Relaxed surfaces of LiMgNiZn3 (C2)

Miller indices refer to the conventional cell with roughly a = 8.8 Å, b = 5.1 Å, c = 8.1 Å, beta = 90.8°. A slab's termination, or an adsorbate's site, needn't be the most stable one. Unless it was free, the lattice is the bulk crystal's, which may come from another functional.

A (001) slab (4 Li, 4 Mg, 4 Ni and 12 Zn atoms), relaxed in RPBE:
24
Lattice="5.0997 0 0 0 8.8922 0 0 0 22.6517" pbc="T T F"
Zn 3.021 0.297 7.11
Li 2.473 3.119 7.835
Li 0.011 7.297 7.805
Zn 1.195 0.794 9.116
Zn 5.056 3.012 9.08
Zn 2.483 7.358 9.092
Zn 3.779 5.204 9.196
Ni 3.821 0.833 9.297
Ni 1.255 5.23 9.43
Mg 2.495 2.989 10.725
Mg 5.045 7.444 10.71
Zn 2.591 0.032 11.271
Zn 0.041 4.414 11.38
Mg 5.045 1.457 11.927
Mg 2.495 5.894 11.941
Ni 3.805 8.108 13.222
Ni 1.271 3.614 13.355
Zn 3.745 3.652 13.536
Zn 1.23 8.134 13.456
Zn 2.506 1.434 13.572
Zn 5.033 5.98 13.56
Li 5.022 1.327 14.817
Li 2.561 6.041 14.847
Zn 0.471 4.149 15.542

A (001) slab with H added as an adsorbate (1 H, 4 Li, 4 Mg, 4 Ni and 12 Zn atoms), relaxed in RPBE with the first 15 atoms held:
25
Lattice="5.0997 0 0 0 8.8922 0 0 0 22.6517" pbc="T T F"
Zn 3.021 0.297 5.86
Li 2.473 3.119 6.585
Li 0.011 7.297 6.555
Zn 5.056 3.012 7.83
Zn 2.483 7.358 7.842
Zn 1.195 0.794 7.866
Zn 3.779 5.204 7.946
Ni 3.821 0.833 8.047
Ni 1.255 5.23 8.18
Mg 2.495 2.989 9.475
Mg 5.045 7.444 9.46
Zn 2.591 0.032 10.021
Zn 0.041 4.414 10.13
Mg 5.045 1.457 10.677
Mg 2.495 5.894 10.691
Ni 1.261 3.659 12.112
Zn 1.188 8.146 12.096
Ni 3.745 8.103 12.131
Zn 2.415 1.488 12.251
Zn 3.748 3.658 12.304
Zn 5.063 5.96 12.282
Li 4.797 1.101 13.605
Li 2.61 6.205 13.611
H 3.613 8.02 13.679
Zn 0.548 4.067 14.335
